Relaxed structures from a DFT study of an O vacancy holding one H in amorphous In-Ga-Zn oxide (In:Ga:Zn = 1:3:6)

They can include metastable forms and reference structures, such as a clean host or a free molecule. Learned potentials proposed many of the starting structures, and made any amorphous part.

A periodic cell (Ga21HIn7O83Zn42, charge +1), relaxed in r2SCAN:
154
Lattice="12.4726 0 0 0 12.4726 0 0 0 12.4726" pbc="T T T"
O 2.863 5.749 0.049
O 7.041 8.626 0.016
Zn 1.859 2.092 0.128
O 5.978 6.003 0.103
O 12.118 5.912 0.183
O 5.744 11.529 0.201
Zn 9.602 11.94 0.185
Ga 2.428 9.31 0.344
O 8.24 0.824 0.453
Ga 9.78 6.321 0.6
Ga 8.78 9.046 0.639
Zn 12.168 7.928 0.714
O 3.506 0.905 0.814
O 11.444 11.269 0.8
H 11.298 2.932 0.925
In 9.327 2.635 1.37
O 7.548 3.671 1.352
O 4.846 3.663 1.491
O 1.63 3.376 1.614
Zn 3.136 4.696 1.591
Zn 7 12.313 1.58
Zn 11.97 0.58 1.678
Zn 6.586 7.292 1.693
O 8.595 7.332 1.748
In 12.205 4.537 1.81
O 10.094 5.009 1.848
Zn 2.29 11.603 1.907
Ga 4.4 1.948 2.042
O 1.848 9.603 2.044
O 9.152 10.276 1.973
O 11.548 8.637 2.343
Ga 10.996 10.35 2.322
O 10.273 1.066 2.426
O 5.999 1.248 2.561
Ga 6.315 4.256 2.567
O 1.091 0.384 2.693
O 5.278 8.418 2.689
O 0.657 6.322 2.785
O 6.728 11.034 2.959
O 6.503 5.944 3.197
Zn 9.04 6.028 3.26
O 3.578 5.261 3.396
Ga 5.231 10.103 3.367
O 3.623 11.048 3.449
In 1.244 2.266 3.528
O 3.438 1.97 3.643
O 12.075 3.579 3.661
Ga 12.136 7.581 3.683
Zn 8.191 9.999 3.673
Zn 4.796 6.885 3.8
Zn 2.398 9.149 3.778
O 11.11 11.094 3.97
Zn 2.052 6.147 4.112
Ga 6.548 1.774 4.247
In 9.822 0.263 4.333
O 5.962 3.548 4.308
O 8.333 1.773 4.4
O 10.715 6.668 4.417
Zn 3.787 0.195 4.524
Zn 3.97 3.681 4.487
O 8.668 4.692 4.597
O 8.048 8.379 4.671
O 3.178 7.699 4.752
Zn 11.635 4.977 4.905
O 0.643 8.641 4.867
Zn 9.471 3.028 5.301
O 5.599 10.01 5.278
O 8.444 11.34 5.277
O 5.543 0.774 5.425
Zn 11.979 10.149 5.404
O 1.267 2.074 5.564
In 6.997 5.254 5.593
Zn 9.593 7.662 5.637
O 0.843 5.747 5.668
O 5.735 6.934 5.772
Zn 6.657 11.692 5.844
Ga 6.635 8.56 5.874
O 10.584 1.227 5.988
O 3.507 4.261 6.203
O 3.172 12.081 6.344
Zn 1.346 0.375 6.428
O 10.794 3.994 6.376
O 10.554 9.165 6.433
Zn 12.124 2.598 6.562
Zn 3.952 7.258 6.55
Zn 1.035 7.567 6.572
Zn 4.218 10.501 6.711
Zn 8.978 10.339 6.816
O 0.268 11.239 6.8
Ga 1.914 4.807 6.881
O 8.682 6.476 6.962
Zn 4.572 0.747 7.257
O 6.533 4.264 7.34
Zn 11.155 0.015 7.433
O 7.562 9.089 7.402
Zn 4.727 3.703 7.535
O 4.452 8.845 7.535
Zn 9.818 5.094 7.563
O 2.538 6.469 7.575
O 5.715 11.671 7.665
O 0.103 1.241 7.87
O 0.372 8.606 8.031
O 1.041 3.859 8.139
Ga 11.123 9.338 8.248
O 10.102 11.074 8.292
O 4.023 2.095 8.396
Ga 8.256 7.66 8.376
Zn 1.174 10.66 8.404
O 9.854 8.248 9.095
Zn 6.477 4.984 9.153
In 1.322 1.951 9.337
O 10.328 4.745 9.319
Ga 4.25 8.844 9.342
Zn 3.057 5.829 9.391
O 4.522 4.465 9.54
Zn 12.287 4.685 9.493
O 7.11 6.785 9.462
O 2.566 9.697 9.521
Ga 6.012 11.62 9.478
O 1.282 12.208 9.727
Zn 1.032 8.326 9.9
O 7.51 0.075 9.96
O 1.123 6.154 10.022
Zn 9.218 11.649 9.965
Ga 4.316 2.702 10.147
O 4.112 7.239 10.123
O 11.994 9.824 10.14
O 5.626 9.895 10.145
O 4.465 12.392 10.274
O 12.37 3.018 10.479
O 7.375 3.754 10.467
Zn 2.863 11.394 10.509
Ga 9.146 4.319 10.643
Zn 10.311 9.026 10.798
O 10.647 0.207 10.909
O 2.676 2.375 10.868
Zn 7.629 1.664 11.149
Ga 11.262 1.934 11.382
Zn 7.215 6.907 11.351
In 0.029 11.568 11.37
O 5.562 2.128 11.473
O 9.585 2.764 11.593
O 8.854 5.83 11.619
O 9.08 10.338 11.592
Ga 1.268 6.197 11.849
Ga 4.787 0.483 12
Zn 4.353 6.879 12
O 1.216 8.144 11.979
Ga 5.682 9.806 12.032
Zn 6.363 4.053 12.254
O 2.026 11.052 12.268
O 0.205 1.079 12.362
O 10.313 8.058 12.45
O 4.15 8.851 12.431

A periodic cell (Ga21HIn7O83Zn42, charge +1), relaxed in HSE06:
154
Lattice="12.4726 0 0 0 12.4726 0 0 0 12.4726" pbc="T T T"
O 2.908 5.743 0.047
Zn 1.835 2.099 0.114
O 5.988 6.022 0.09
O 12.198 5.87 0.174
O 5.715 11.539 0.177
Zn 9.612 11.912 0.209
Ga 2.411 9.322 0.345
O 8.212 0.791 0.412
Ga 9.698 6.38 0.639
Ga 8.752 9.072 0.623
Zn 12.155 7.844 0.733
O 3.517 0.946 0.798
O 11.468 11.245 0.797
H 11.099 2.975 1.084
In 9.268 2.486 1.341
O 7.602 3.679 1.371
O 4.885 3.671 1.498
O 1.606 3.392 1.601
Zn 3.147 4.681 1.588
Zn 6.965 12.288 1.56
Zn 11.957 0.558 1.691
Zn 6.54 7.307 1.675
O 8.522 7.415 1.744
In 12.185 4.584 1.84
O 10.179 5.251 1.945
Zn 2.28 11.595 1.934
Ga 4.424 1.96 2.03
O 9.167 10.287 1.956
O 1.866 9.613 2.051
O 11.558 8.622 2.347
Ga 11.006 10.33 2.318
O 10.211 0.921 2.402
O 6.016 1.249 2.551
Ga 6.354 4.263 2.575
O 1.092 0.408 2.679
O 5.237 8.416 2.68
O 0.662 6.334 2.816
O 6.729 10.993 2.931
O 6.486 5.953 3.181
Zn 9.036 6.138 3.31
O 3.566 5.247 3.396
Ga 5.226 10.093 3.361
In 1.261 2.285 3.497
O 3.641 11.059 3.451
O 3.452 1.981 3.62
O 12.084 3.579 3.658
Ga 12.133 7.584 3.703
Zn 8.203 9.984 3.657
Zn 4.785 6.87 3.788
Zn 2.386 9.126 3.78
O 11.118 11.061 3.971
Zn 2.052 6.135 4.136
Ga 6.568 1.775 4.232
In 9.825 0.225 4.342
O 5.987 3.544 4.303
O 8.352 1.764 4.377
Zn 3.803 0.213 4.511
Zn 3.997 3.684 4.479
O 10.74 6.688 4.485
O 8.636 4.741 4.591
O 3.184 7.687 4.747
O 8.083 8.353 4.656
Zn 11.645 4.977 4.913
O 0.654 8.632 4.884
Zn 9.43 3.07 5.242
O 5.62 9.993 5.266
O 8.444 11.319 5.267
O 5.572 0.775 5.405
Zn 11.997 10.145 5.422
O 1.248 2.049 5.516
In 6.994 5.263 5.617
O 0.849 5.719 5.692
Zn 9.609 7.668 5.694
O 5.752 6.937 5.773
Ga 6.668 8.548 5.845
Zn 6.661 11.683 5.83
O 10.575 1.155 5.994
O 3.506 4.212 6.202
O 10.769 3.954 6.347
O 3.194 12.102 6.327
Zn 1.367 0.371 6.427
Zn 12.063 2.506 6.45
Zn 3.964 7.285 6.541
O 10.563 9.18 6.452
Zn 1.036 7.547 6.594
Zn 4.243 10.516 6.692
Zn 8.986 10.344 6.825
O 0.289 11.234 6.819
Ga 1.933 4.789 6.89
O 8.71 6.46 6.991
Zn 4.597 0.751 7.236
O 6.549 4.266 7.343
O 7.578 9.064 7.379
Zn 4.738 3.712 7.54
O 4.4 8.87 7.538
Zn 11.186 12.466 7.46
Zn 9.835 5.052 7.573
O 2.559 6.46 7.552
O 5.727 11.669 7.652
O 0.125 1.259 7.845
O 0.353 8.587 8.047
O 1.134 3.892 8.22
Ga 11.117 9.329 8.263
O 10.101 11.067 8.304
O 4.094 2.089 8.396
Ga 8.264 7.651 8.38
Zn 1.138 10.653 8.45
O 9.844 8.259 9.112
Zn 6.483 4.978 9.162
In 1.307 1.974 9.325
O 10.34 4.768 9.342
Ga 4.221 8.858 9.34
Zn 3.061 5.835 9.375
O 4.526 4.466 9.533
Zn 12.31 4.698 9.521
O 7.121 6.779 9.46
O 2.545 9.705 9.545
Ga 5.991 11.628 9.465
O 1.25 12.23 9.75
O 7.496 0.071 9.931
Zn 1.024 8.317 9.918
O 1.143 6.178 10.034
Zn 9.2 11.636 9.97
Ga 4.308 2.71 10.138
O 4.112 7.251 10.108
O 12.001 9.835 10.143
O 5.6 9.909 10.126
O 4.449 12.389 10.268
O 12.347 3.001 10.46
O 7.393 3.759 10.479
Zn 2.837 11.411 10.513
Ga 9.165 4.321 10.665
O 2.667 2.365 10.848
Zn 10.33 9.026 10.815
O 10.643 0.176 10.903
Zn 7.608 1.669 11.095
Ga 11.237 1.901 11.322
Zn 7.223 6.927 11.342
In 0.025 11.574 11.387
O 5.558 2.134 11.454
O 9.587 2.736 11.559
O 9.082 10.337 11.587
O 8.842 5.816 11.651
Ga 1.323 6.202 11.854
Ga 4.774 0.502 11.98
Zn 4.361 6.898 11.984
O 1.215 8.14 12.005
Ga 5.656 9.82 12.006
Zn 6.393 4.075 12.269
O 2.01 11.064 12.277
O 0.146 1.12 12.382
O 7.024 8.659 12.443
O 4.131 8.871 12.418
O 10.3 8.062 12.464

A periodic cell (Ga21In7O84Zn42), relaxed in r2SCAN:
154
Lattice="12.4726 0 0 0 12.4726 0 0 0 12.4726" pbc="T T T"
O 2.874 5.715 0.034
O 10.277 8.04 0
O 7.021 8.662 0.02
Zn 1.907 2.094 0.136
O 12.149 5.855 0.175
O 5.969 6.044 0.16
O 5.67 11.518 0.182
Ga 2.403 9.298 0.358
Zn 9.652 11.93 0.365
O 8.146 0.765 0.466
Ga 9.679 6.342 0.641
Zn 12.124 7.832 0.724
Ga 8.763 9.069 0.671
O 3.525 0.951 0.781
O 11.577 11.213 0.809
O 11.037 2.678 0.892
O 7.563 3.697 1.385
Zn 11.962 0.74 1.534
O 4.838 3.676 1.495
O 1.592 3.374 1.631
Zn 3.097 4.686 1.603
Zn 6.926 12.225 1.558
In 9.088 2.321 1.656
In 12.083 4.42 1.748
Zn 6.535 7.326 1.709
O 8.516 7.391 1.782
Zn 2.219 11.605 1.915
Ga 4.403 1.959 2.035
O 10.148 5.226 1.967
O 9.226 10.26 2.009
O 1.849 9.601 2.068
O 10.16 0.578 2.309
O 11.577 8.613 2.348
Ga 11.093 10.361 2.338
O 5.983 1.209 2.543
O 1.028 0.43 2.647
Ga 6.295 4.292 2.562
O 5.198 8.401 2.692
O 0.61 6.23 2.845
O 6.729 10.937 2.921
O 6.492 5.956 3.251
Zn 9.042 6.111 3.336
O 3.574 5.239 3.405
Ga 5.19 10.091 3.354
O 3.63 11.101 3.416
In 1.209 2.273 3.545
O 3.428 1.976 3.635
O 11.936 3.483 3.647
Ga 12.121 7.545 3.689
Zn 8.223 9.964 3.656
Zn 4.767 6.871 3.82
Zn 2.356 9.074 3.775
O 8.45 1.865 3.988
O 11.165 11.004 4.031
Zn 2.032 6.096 4.132
Ga 6.629 1.784 4.176
In 9.865 0.171 4.319
O 5.981 3.529 4.295
Zn 3.842 0.223 4.497
Zn 3.985 3.664 4.499
O 10.71 6.699 4.509
O 8.691 4.698 4.633
O 8.051 8.361 4.673
O 3.155 7.663 4.761
Zn 11.639 4.968 4.851
O 0.639 8.59 4.896
Zn 9.586 3.013 5.18
O 5.569 10.008 5.263
O 8.438 11.341 5.261
O 5.652 0.793 5.387
Zn 12.03 10.111 5.471
O 1.245 2.124 5.588
In 7.005 5.304 5.57
O 0.828 5.698 5.685
Zn 9.605 7.726 5.7
O 5.715 6.97 5.785
Zn 6.649 11.65 5.835
Ga 6.635 8.578 5.864
O 10.48 1.243 5.958
O 3.486 4.242 6.208
O 3.206 12.146 6.315
O 10.805 4.014 6.367
Zn 1.364 0.429 6.465
O 10.544 9.226 6.494
Zn 3.931 7.262 6.561
Zn 0.999 7.527 6.603
Zn 12.187 2.726 6.694
Zn 4.19 10.522 6.702
O 0.294 11.283 6.808
Ga 1.9 4.779 6.91
Zn 8.98 10.416 6.862
O 8.646 6.546 6.981
Zn 4.644 0.759 7.218
O 6.53 4.405 7.343
Zn 11.131 0.063 7.416
O 7.548 9.156 7.38
Zn 4.767 3.749 7.511
Zn 9.781 5.12 7.495
O 4.377 8.868 7.534
O 2.509 6.463 7.569
O 5.712 11.639 7.64
O 0.069 1.266 7.896
O 0.351 8.62 8.039
O 0.96 3.862 8.154
Ga 11.11 9.389 8.309
O 10.099 11.146 8.334
O 4.269 2.112 8.378
Ga 8.229 7.736 8.392
Zn 1.18 10.65 8.398
Zn 6.325 5.207 9.123
O 9.809 8.323 9.131
O 10.241 4.891 9.289
Ga 4.214 8.839 9.345
Zn 2.979 5.837 9.402
In 1.139 1.916 9.52
O 4.426 4.514 9.49
Zn 12.186 4.723 9.512
O 7.013 6.978 9.479
O 2.533 9.689 9.547
Ga 5.988 11.603 9.459
O 1.269 12.185 9.712
O 7.49 0.029 9.944
Zn 0.996 8.329 9.927
O 1.076 6.173 10.021
Ga 4.34 2.743 10.115
O 4.079 7.231 10.118
O 5.587 9.886 10.133
Zn 9.241 11.699 10.07
O 11.964 9.826 10.15
O 4.443 12.383 10.247
O 7.185 4.037 10.418
O 12.221 3.087 10.533
Zn 2.848 11.391 10.531
Ga 9.018 4.347 10.552
O 2.686 2.411 10.826
Zn 10.285 9.051 10.852
O 10.615 0.226 11.073
Zn 7.661 1.603 11.132
O 9.333 2.666 11.208
O 5.601 2.129 11.427
Zn 7.205 6.926 11.369
In 0.016 11.584 11.381
Ga 11.113 2.044 11.553
O 8.814 5.823 11.642
O 9.086 10.367 11.672
Ga 1.274 6.17 11.85
Ga 4.791 0.511 11.957
Zn 4.345 6.87 11.996
O 1.197 8.121 12.004
Ga 5.644 9.797 12.017
O 0.342 1.063 12.204
Zn 6.423 4.098 12.244
O 2.045 11.04 12.288
O 4.124 8.831 12.433

A periodic cell (Ga21HIn7O83Zn42, net moment 1 μB), relaxed in r2SCAN:
154
Lattice="12.4726 0 0 0 12.4726 0 0 0 12.4726" pbc="T T T"
Zn 6.299 4.142 0.025
Zn 1.898 2.08 0.193
O 2.813 6.016 0.231
O 5.998 6.121 0.183
Ga 10.401 6.217 0.211
Ga 2.492 9.359 0.245
O 5.713 11.399 0.177
Zn 9.642 11.829 0.225
O 8.195 0.737 0.436
H 10.596 2.597 0.385
Ga 8.836 8.99 0.483
Zn 12.072 8.974 0.574
O 11.661 10.895 0.703
O 3.546 0.863 0.852
O 4.82 3.656 1.26
O 1.592 3.508 1.48
O 7.67 3.615 1.487
Zn 3.265 4.754 1.541
Zn 6.977 12.117 1.541
Zn 6.427 7.366 1.689
O 9.093 10.404 1.673
In 9.133 2.119 1.752
O 1.018 0.7 1.909
Ga 4.596 1.988 1.877
O 10.314 5.545 1.895
Zn 2.431 11.697 1.872
In 12.154 4.558 2.04
O 8.378 7.803 1.981
O 1.961 9.682 1.99
O 11.288 8.854 2.337
O 10.202 0.207 2.391
Ga 10.839 10.684 2.394
O 6.042 1.118 2.525
O 0.675 6.499 2.671
O 5.11 8.478 2.79
O 10.838 2.839 2.883
Zn 11.837 1.004 2.996
Ga 7.04 4.432 2.956
O 6.844 10.914 3.039
Zn 9.174 6.442 3.146
Zn 8.079 9.432 3.147
O 6.382 6.072 3.204
In 1.608 2.39 3.321
O 3.584 5.274 3.437
Ga 5.227 10.172 3.447
O 3.72 11.239 3.369
O 3.627 2.014 3.53
Ga 12.098 7.754 3.476
Zn 2.431 8.939 3.613
O 8.368 1.768 3.913
Zn 4.718 6.898 3.896
O 0.552 4.084 3.967
Zn 1.859 5.762 4.027
Ga 6.552 1.745 4.181
O 8.492 4.803 4.24
O 10.937 10.993 4.192
O 6.085 3.543 4.369
O 10.804 6.785 4.443
Zn 3.921 0.286 4.505
Zn 9.707 3.194 4.547
Zn 4.138 3.756 4.492
In 9.458 12.467 4.484
O 0.55 1.213 4.68
O 8.121 8.397 4.735
O 0.621 8.786 4.683
O 3.074 7.713 4.949
Zn 11.833 5.265 5.079
O 5.551 10.035 5.358
O 5.622 0.822 5.459
Zn 11.951 10.11 5.532
Zn 9.624 7.686 5.68
O 10.34 1.311 5.813
In 7.092 5.343 5.767
O 5.813 7.032 5.805
O 8.382 11.395 5.843
Zn 12.01 2.406 5.939
O 1.048 5.829 5.857
Ga 6.712 8.666 5.891
O 3.051 3.423 6.027
O 10.804 3.978 6.04
Zn 6.579 11.689 6.07
Zn 1.431 7.753 6.166
O 3.127 12.165 6.24
Zn 1.255 0.164 6.277
O 10.601 9.071 6.617
Zn 4.077 7.153 6.705
Zn 4.049 10.496 6.708
Ga 1.934 4.617 6.926
O 8.764 6.284 6.889
O 0.051 11.262 6.934
Zn 9.137 10.322 7.234
Zn 11.001 0.267 7.256
Zn 4.436 0.812 7.284
Zn 4.476 3.818 7.425
O 6.264 4.454 7.414
O 0.23 1.42 7.498
Zn 9.998 4.857 7.495
O 7.659 8.973 7.475
O 3.36 5.633 7.588
O 4.141 8.845 7.57
O 5.469 11.657 7.694
O 0.612 7.798 7.853
Ga 11.425 8.439 8.136
Ga 8.278 7.444 8.348
O 4.101 2.197 8.441
O 1.104 3.99 8.415
O 10.176 11.476 8.47
Zn 12.252 11.175 8.892
O 9.917 7.869 9.059
In 1.13 2.004 9.297
O 10.284 4.799 9.306
Zn 6.04 5.101 9.313
Ga 4.221 8.774 9.4
O 7.191 6.657 9.514
Ga 5.879 11.562 9.474
Zn 2.95 5.651 9.553
O 11.991 9.421 9.673
Zn 12.254 4.723 9.764
Zn 1.194 8.217 9.751
O 2.601 9.503 9.865
O 0.899 12.346 9.935
O 7.373 12.467 9.949
O 4.357 4.408 10.04
O 4.253 7.074 9.991
O 5.664 9.799 10.061
Zn 9.17 11.817 10.072
O 1.151 6.196 10.2
O 4.268 12.209 10.228
Ga 4.247 2.608 10.253
Zn 2.539 11.351 10.262
Ga 8.864 4.33 10.453
O 9.134 2.5 10.591
O 12.19 2.9 10.571
Zn 10.295 9.057 10.568
O 7.049 4.037 10.667
O 2.551 2.163 10.858
Zn 7.444 1.617 11.114
O 10.747 0.241 11.256
Ga 10.751 2.09 11.31
Zn 7.347 6.779 11.417
O 9.147 10.308 11.418
O 5.495 1.852 11.454
O 8.993 5.688 11.695
Zn 4.368 6.818 11.9
Ga 5.713 9.709 11.931
Ga 4.633 0.257 11.951
Ga 1.182 6.38 12.063
O 1.083 8.267 12.085
In 0.309 12.296 12.12
O 10.384 8.053 12.301
O 7.112 8.596 12.329
O 2.2 11.159 12.267
O 4.187 8.783 12.381
O 12.114 5.471 12.458

A periodic cell (Ga21HIn7O83Zn42, net moment 1 μB), relaxed in HSE06:
154
Lattice="12.4726 0 0 0 12.4726 0 0 0 12.4726" pbc="T T T"
Zn 6.31 4.155 0.04
O 12.125 5.488 0
Zn 1.913 2.118 0.122
O 2.811 6.008 0.22
O 6.004 6.134 0.183
Ga 10.413 6.226 0.219
Ga 2.49 9.358 0.247
O 5.707 11.413 0.157
Zn 9.65 11.835 0.244
O 8.199 0.741 0.447
H 10.623 2.581 0.413
Ga 8.842 8.998 0.484
Zn 12.083 8.985 0.603
O 11.672 10.908 0.724
O 3.528 0.889 0.818
O 4.813 3.648 1.251
O 1.58 3.487 1.455
O 7.676 3.607 1.507
Zn 3.257 4.744 1.532
Zn 6.955 12.126 1.533
Zn 6.433 7.354 1.698
O 9.106 10.394 1.689
In 9.141 2.117 1.757
Ga 4.571 1.988 1.87
O 10.327 5.539 1.893
Zn 2.399 11.674 1.891
O 1.007 0.654 2.008
In 12.16 4.556 2.027
O 8.377 7.796 1.97
O 1.959 9.658 1.992
O 10.174 0.212 2.399
O 11.291 8.864 2.365
Ga 10.844 10.688 2.403
O 6.011 1.114 2.517
O 0.667 6.503 2.682
O 5.113 8.466 2.796
O 10.831 2.83 2.89
Ga 7.035 4.416 2.972
O 6.826 10.895 3.014
Zn 11.819 0.958 3.061
Zn 9.176 6.43 3.138
Zn 8.066 9.421 3.133
O 6.388 6.058 3.214
In 1.581 2.365 3.289
O 3.58 5.266 3.425
Ga 5.218 10.161 3.44
O 3.717 11.226 3.367
O 3.597 2.01 3.518
Ga 12.087 7.742 3.488
Zn 2.403 8.916 3.621
O 8.352 1.756 3.909
O 0.564 4.082 3.921
Zn 4.712 6.886 3.889
Zn 1.859 5.752 4.023
Ga 6.54 1.738 4.161
O 11.01 11.076 4.179
O 8.48 4.797 4.254
O 6.073 3.526 4.358
O 10.801 6.77 4.447
In 9.45 0.001 4.479
Zn 3.91 0.28 4.494
Zn 9.697 3.182 4.544
Zn 4.124 3.743 4.477
O 0.551 1.255 4.722
O 8.126 8.389 4.725
O 0.608 8.773 4.694
O 3.061 7.691 4.951
Zn 11.838 5.234 5.056
O 5.627 0.8 5.432
O 5.555 10.025 5.351
Zn 11.952 10.122 5.528
Zn 9.627 7.685 5.68
O 10.316 1.302 5.819
In 7.101 5.367 5.761
O 5.817 7.036 5.8
O 8.387 11.375 5.807
O 1.044 5.796 5.854
Ga 6.72 8.662 5.873
Zn 11.986 2.398 5.98
O 3.086 3.445 6.048
O 10.796 3.974 6.037
Zn 6.585 11.677 6.055
Zn 1.404 7.72 6.165
O 3.127 12.175 6.24
Zn 1.249 0.174 6.293
O 10.602 9.077 6.605
Zn 4.083 7.171 6.702
Zn 4.066 10.505 6.712
Ga 1.951 4.617 6.935
O 8.763 6.295 6.892
O 0.049 11.263 6.942
Zn 4.469 0.81 7.246
Zn 9.132 10.321 7.223
Zn 10.986 0.255 7.257
Zn 4.504 3.845 7.437
O 6.299 4.476 7.396
O 0.202 1.403 7.533
Zn 9.979 4.854 7.487
O 7.656 8.969 7.456
O 3.353 5.655 7.591
O 4.099 8.855 7.581
O 5.489 11.649 7.688
O 0.582 7.786 7.85
Ga 11.413 8.456 8.131
Ga 8.272 7.455 8.346
O 4.247 2.193 8.418
O 1.089 3.966 8.391
O 10.161 11.467 8.468
Zn 12.252 11.181 8.901
O 9.906 7.891 9.048
In 1.088 2.001 9.314
O 10.281 4.794 9.297
Zn 6.085 5.095 9.305
Ga 4.206 8.789 9.407
O 7.188 6.683 9.515
Ga 5.871 11.571 9.472
Zn 2.975 5.668 9.557
Zn 12.259 4.724 9.741
Zn 1.187 8.219 9.734
O 11.985 9.422 9.664
O 2.587 9.509 9.877
O 7.373 12.457 9.949
O 4.381 4.409 9.992
O 4.24 7.102 10.014
O 0.889 12.35 9.954
O 5.649 9.812 10.062
Zn 9.171 11.806 10.081
Ga 4.278 2.611 10.214
O 1.158 6.194 10.197
O 4.261 12.209 10.227
Zn 2.528 11.356 10.291
Ga 8.885 4.334 10.468
O 9.145 2.511 10.62
O 12.183 2.911 10.586
Zn 10.304 9.043 10.579
O 7.073 4.059 10.682
O 2.568 2.189 10.789
Zn 7.454 1.603 11.116
O 10.746 0.242 11.267
Ga 10.756 2.084 11.328
O 5.5 1.857 11.434
Zn 7.357 6.787 11.419
O 9.17 10.31 11.431
O 9.018 5.706 11.689
Ga 4.633 0.275 11.939
Zn 4.368 6.84 11.918
Ga 5.716 9.719 11.926
Ga 1.187 6.387 12.054
O 1.083 8.267 12.097
In 0.308 12.314 12.147
O 10.395 8.06 12.32
O 7.123 8.617 12.319
O 2.18 11.154 12.288
O 4.191 8.804 12.395

A periodic cell (Ga21HIn7O83Zn42, charge -1), relaxed in r2SCAN:
154
Lattice="12.4726 0 0 0 12.4726 0 0 0 12.4726" pbc="T T T"
O 12.056 5.687 0.043
Zn 1.877 2.069 0.1
O 2.779 5.871 0.112
O 5.98 6.018 0.085
O 5.731 11.483 0.214
Ga 2.536 9.298 0.331
Ga 10.161 6.285 0.43
Zn 9.537 11.944 0.351
O 8.15 0.839 0.487
Ga 8.848 8.94 0.659
O 3.553 0.929 0.78
Zn 12.237 8.888 0.753
O 11.766 10.855 0.795
In 9.454 2.715 1.295
O 7.583 3.716 1.32
O 4.844 3.686 1.478
O 1.645 3.366 1.571
Zn 3.151 4.721 1.562
Zn 6.596 7.289 1.643
O 8.633 7.254 1.608
Zn 6.973 12.296 1.61
Zn 12.054 0.424 1.65
In 12.343 4.643 1.838
O 10.26 5.071 1.83
Zn 2.285 11.566 1.859
Ga 4.412 1.974 2.018
O 1.825 9.512 2.005
O 9.047 10.203 1.978
O 10.278 0.079 2.274
Ga 6.352 4.275 2.538
O 11.396 8.774 2.463
Ga 10.835 10.563 2.458
O 6 1.279 2.558
O 5.261 8.453 2.633
O 1.123 0.324 2.756
O 0.68 6.408 2.784
H 9.886 2.602 3.138
O 6.348 5.978 3.132
Zn 9.136 6.133 3.113
O 6.675 11.093 3.051
O 3.492 5.237 3.403
Ga 5.191 10.104 3.365
O 3.56 11.016 3.43
In 1.294 2.243 3.511
O 3.442 1.968 3.622
O 12.222 3.624 3.619
Ga 12.096 7.645 3.641
Zn 4.723 6.915 3.736
Zn 8.129 9.958 3.677
Zn 2.342 9.126 3.774
Zn 1.998 6.127 4.171
O 10.989 10.943 4.222
Ga 6.49 1.753 4.267
O 5.97 3.553 4.289
In 9.728 0.167 4.396
O 8.532 4.862 4.397
O 10.731 6.665 4.42
Zn 3.703 0.171 4.502
Zn 3.987 3.7 4.472
Zn 9.384 3.168 4.625
O 8.007 8.319 4.645
O 8.207 1.606 4.724
O 3.158 7.682 4.73
Zn 11.623 4.964 4.874
O 0.649 8.593 4.906
O 5.526 9.98 5.275
O 8.359 11.23 5.317
O 5.441 0.736 5.391
Zn 12.009 10.082 5.533
O 1.175 2.043 5.552
In 6.962 5.342 5.555
Zn 9.572 7.654 5.622
O 0.792 5.656 5.713
O 5.678 6.982 5.75
Zn 6.597 11.684 5.807
Ga 6.62 8.572 5.866
O 10.681 0.909 6.006
O 10.602 3.836 6.096
O 3.402 4.077 6.207
O 3.115 12.075 6.338
Zn 11.884 2.403 6.36
Zn 1.301 0.39 6.494
Zn 3.915 7.255 6.547
O 10.529 9.104 6.506
Zn 1.006 7.491 6.6
Zn 4.158 10.487 6.705
Ga 1.86 4.704 6.922
O 8.665 6.452 6.94
Zn 8.987 10.338 6.869
O 0.314 11.201 6.902
Zn 4.543 0.716 7.223
O 6.436 4.482 7.333
Zn 9.783 4.954 7.375
O 7.559 9.066 7.388
Zn 4.721 3.727 7.521
O 2.51 6.412 7.527
O 4.346 8.842 7.552
O 5.668 11.616 7.632
Zn 11.193 12.39 7.56
O 0.041 1.31 7.888
O 0.361 8.553 8.043
Ga 11.119 9.282 8.297
O 4.273 2.08 8.397
O 1.154 3.967 8.412
Ga 8.268 7.641 8.37
O 10.089 11.018 8.38
Zn 1.184 10.621 8.483
Zn 6.212 5.272 9.132
O 9.841 8.218 9.148
O 10.284 4.843 9.162
Zn 2.858 5.767 9.4
Ga 4.214 8.81 9.365
Ga 5.988 11.564 9.434
In 1.124 2.008 9.46
O 4.368 4.483 9.516
O 7.046 6.973 9.505
Zn 12.186 4.723 9.644
O 2.55 9.702 9.596
O 1.255 12.237 9.764
Zn 1.006 8.322 9.921
O 7.492 12.428 9.948
Ga 4.326 2.708 10.128
O 1.027 6.257 10.1
O 4.021 7.175 10.065
O 12.007 9.838 10.125
O 5.606 9.855 10.123
Zn 9.236 11.626 10.078
O 4.481 12.37 10.267
O 7.167 4.16 10.405
Ga 9.014 4.337 10.415
Zn 2.858 11.44 10.531
O 12.191 3.027 10.634
O 2.671 2.346 10.831
Zn 10.31 9.046 10.817
O 9.287 2.584 10.87
O 10.603 0.164 11.122
Zn 7.654 1.537 11.135
O 5.617 2.116 11.422
Zn 7.361 6.797 11.394
In 0.012 11.613 11.382
Ga 10.993 2.015 11.615
O 9.045 5.794 11.562
O 9.122 10.332 11.686
Ga 1.164 6.357 11.947
Zn 4.361 6.812 11.922
Ga 4.847 0.474 11.98
O 1.169 8.254 12.028
Ga 5.747 9.768 12.003
Zn 6.426 4.064 12.224
O 2.133 11.06 12.313
O 0.231 1.057 12.426
O 4.209 8.798 12.37
O 10.491 8.097 12.466
O 7.089 8.598 12.465
